Relaxed structures from a DFT study of S on Si's site next to Te on Si's site in Si (Fd-3m)

They can include metastable forms, forms that only their symmetry keeps from distorting, and reference structures, such as a clean host or a free molecule. Many lattices were held, and may come from another functional. Learned potentials proposed many of the starting structures, and made any amorphous part.

A supercell with the defect (1 S, 214 Si and 1 Te atoms), relaxed in r2SCAN:
216
Lattice="16.3327 0 0 0 0 16.3327 0 -16.3327 0" pbc="T T T"
Si 6.127 -15.651 0.678
Si 11.55 -15.641 0.675
Si 0.785 -15.549 0.686
Si 3.44 -12.893 0.678
Si 8.843 -12.925 0.677
Si 14.289 -12.922 0.683
Si 0.682 -10.206 0.678
Si 6.133 -10.199 0.682
Si 11.567 -10.21 0.682
Si 3.408 -7.489 0.677
Si 8.827 -7.506 0.686
Si 14.289 -7.497 0.682
Si 0.692 -4.783 0.675
Si 6.122 -4.765 0.682
Si 11.503 -4.829 0.713
Te 14.248 -2.084 0.723
Si 3.411 -2.044 0.683
Si 8.835 -2.044 0.682
Si 4.764 -14.29 2.034
Si 10.199 -14.284 2.043
Si 15.639 -14.308 2.015
Si 2.043 -11.568 2.033
Si 7.484 -11.569 2.038
Si 12.928 -11.565 2.044
Si 10.202 -8.858 2.041
Si 15.654 -8.853 2.042
Si 4.764 -8.849 2.038
Si 12.921 -6.15 2.05
Si 2.049 -6.133 2.043
Si 7.475 -6.131 2.041
Si 4.768 -3.405 2.044
Si 10.182 -3.411 2.05
Si 2.026 -0.694 2.016
Si 7.48 -0.679 2.042
Si 15.744 -3.564 2.204
Si 12.768 -0.59 2.204
Si 3.387 -15.655 3.38
Si 8.841 -15.655 3.403
Si 14.297 -15.641 3.422
Si 0.678 -12.946 3.38
Si 6.124 -12.934 3.4
Si 11.57 -12.932 3.402
Si 3.399 -10.209 3.4
Si 8.842 -10.215 3.406
Si 14.29 -10.21 3.404
Si 0.678 -7.491 3.403
Si 6.118 -7.49 3.406
Si 11.558 -7.503 3.413
Si 3.401 -4.763 3.402
Si 8.829 -4.774 3.413
Si 0.693 -2.036 3.423
Si 6.122 -2.043 3.404
Si 14.258 -4.829 3.468
Si 11.503 -2.075 3.468
Si 2.038 -14.295 4.748
Si 7.484 -14.291 4.762
Si 12.928 -14.284 4.773
Si 4.764 -11.568 4.757
Si 10.207 -11.572 4.764
Si 15.656 -11.574 4.753
Si 12.93 -8.858 4.77
Si 2.041 -8.849 4.762
Si 7.483 -8.849 4.764
Si 15.657 -6.157 4.797
Si 4.761 -6.125 4.764
Si 10.204 -6.128 4.767
Si 2.049 -3.404 4.773
Si 7.475 -3.402 4.77
Si 12.921 -3.411 4.79
Si 4.759 -0.676 4.753
Si 10.175 -0.676 4.797
Si 15.651 -0.682 4.773
Si 6.122 -15.655 6.12
Si 11.568 -15.655 6.13
Si 0.684 -15.649 6.125
Si 3.401 -12.932 6.113
Si 8.846 -12.934 6.126
Si 14.294 -12.925 6.128
Si 0.678 -10.211 6.12
Si 6.122 -10.21 6.124
Si 11.566 -10.215 6.129
Si 3.398 -7.487 6.126
Si 8.842 -7.49 6.129
Si 14.285 -7.506 6.144
Si 0.678 -4.764 6.13
Si 6.118 -4.767 6.129
Si 11.558 -4.775 6.142
Si 3.408 -2.038 6.128
Si 8.827 -2.047 6.145
Si 14.289 -2.043 6.136
Si 4.766 -14.287 7.476
Si 10.209 -14.291 7.488
Si 15.655 -14.289 7.483
Si 2.046 -11.567 7.476
Si 7.487 -11.569 7.484
Si 12.934 -11.569 7.488
Si 15.658 -8.851 7.491
Si 4.764 -8.845 7.484
Si 10.208 -8.849 7.488
Si 2.041 -6.123 7.488
Si 7.483 -6.125 7.488
Si 12.93 -6.131 7.497
Si 4.764 -3.399 7.488
Si 10.201 -3.403 7.497
Si 15.654 -3.403 7.492
Si 2.044 -0.677 7.483
Si 7.481 -0.675 7.49
Si 12.929 -0.679 7.492
Si 8.851 -15.655 8.85
Si 14.293 -15.651 8.844
Si 3.408 -15.648 8.836
Si 0.685 -12.924 8.836
Si 6.127 -12.93 8.844
Si 11.572 -12.934 8.847
Si 3.402 -10.205 8.844
Si 8.847 -10.21 8.849
Si 14.29 -10.199 8.838
Si 6.122 -7.485 8.849
Si 3.399 -4.761 8.848
Si 14.289 -4.765 8.849
Si 0.682 -2.039 8.844
Si 6.133 -2.043 8.838
Si 11.567 -2.043 8.849
Si 0.678 -7.481 8.851
Si 11.565 -7.491 8.854
Si 8.842 -4.767 8.854
Si 2.05 -14.283 10.194
Si 7.495 -14.287 10.206
Si 12.938 -14.29 10.207
Si 4.767 -11.565 10.204
Si 10.215 -11.568 10.207
Si 15.662 -11.545 10.184
Si 2.046 -8.837 10.206
Si 7.487 -8.845 10.208
Si 12.934 -8.849 10.208
Si 4.764 -6.118 10.207
Si 10.207 -6.125 10.211
Si 15.656 -6.113 10.213
Si 2.043 -3.395 10.207
Si 7.483 -3.399 10.208
Si 12.927 -3.405 10.203
Si 4.788 -0.671 10.183
Si 10.219 -0.676 10.213
Si 15.657 -0.676 10.204
Si 14.293 -12.893 11.531
Si 3.44 -2.04 11.531
Si 11.592 -15.655 11.584
Si 0.691 -15.642 11.555
Si 6.135 -15.648 11.563
Si 3.405 -12.927 11.566
Si 8.858 -12.932 11.571
Si 0.684 -10.197 11.563
Si 6.127 -10.205 11.569
Si 11.572 -10.209 11.573
Si 3.401 -7.474 11.571
Si 8.846 -7.487 11.573
Si 14.294 -7.489 11.563
Si 6.124 -4.761 11.573
Si 11.57 -4.763 11.571
Si 0.677 -4.74 11.585
Si 8.843 -2.039 11.563
Si 14.288 -2.045 11.559
Si 4.777 -14.283 12.922
Si 10.223 -14.296 12.934
Si 15.669 -14.225 12.864
Si 2.05 -11.556 12.922
Si 7.495 -11.567 12.925
Si 12.938 -11.569 12.928
Si 4.766 -8.837 12.926
Si 10.209 -8.849 12.93
Si 15.655 -8.844 12.928
Si 2.037 -6.109 12.934
Si 7.484 -6.123 12.93
Si 12.928 -6.134 12.922
Si 4.764 -3.395 12.929
Si 10.199 -3.404 12.922
Si 15.638 -3.375 12.947
Si 2.108 -0.663 12.863
Si 7.489 -0.678 12.928
Si 12.956 -0.694 12.946
Si 14.288 -15.551 14.186
Si 0.782 -2.042 14.187
Si 3.416 -15.642 14.281
Si 8.847 -15.649 14.288
Si 0.691 -12.917 14.281
Si 6.135 -12.924 14.287
Si 11.593 -12.947 14.294
Si 3.408 -10.197 14.287
Si 8.852 -10.211 14.294
Si 14.294 -10.206 14.289
Si 0.683 -7.485 14.288
Si 6.121 -7.481 14.294
Si 11.568 -7.491 14.293
Si 8.841 -4.764 14.293
Si 14.296 -4.783 14.279
Si 3.386 -4.739 14.294
Si 6.127 -2.039 14.29
Si 11.549 -2.036 14.279
S 16.105 -0.228 15.2
Si 7.489 -14.289 15.649
Si 2.107 -14.226 15.635
Si 10.219 -11.575 15.648
Si 15.657 -11.565 15.647
Si 4.788 -11.545 15.642
Si 7.481 -8.851 15.646
Si 2.044 -8.844 15.649
Si 10.175 -6.158 15.647
Si 4.758 -6.113 15.648
Si 12.767 -3.564 15.56
Si 4.767 -0.676 15.647
Si 12.958 -14.309 15.665
Si 12.929 -8.853 15.65
Si 15.65 -6.133 15.654
Si 2.023 -3.374 15.665
Si 7.48 -3.403 15.65
Si 10.199 -0.682 15.654
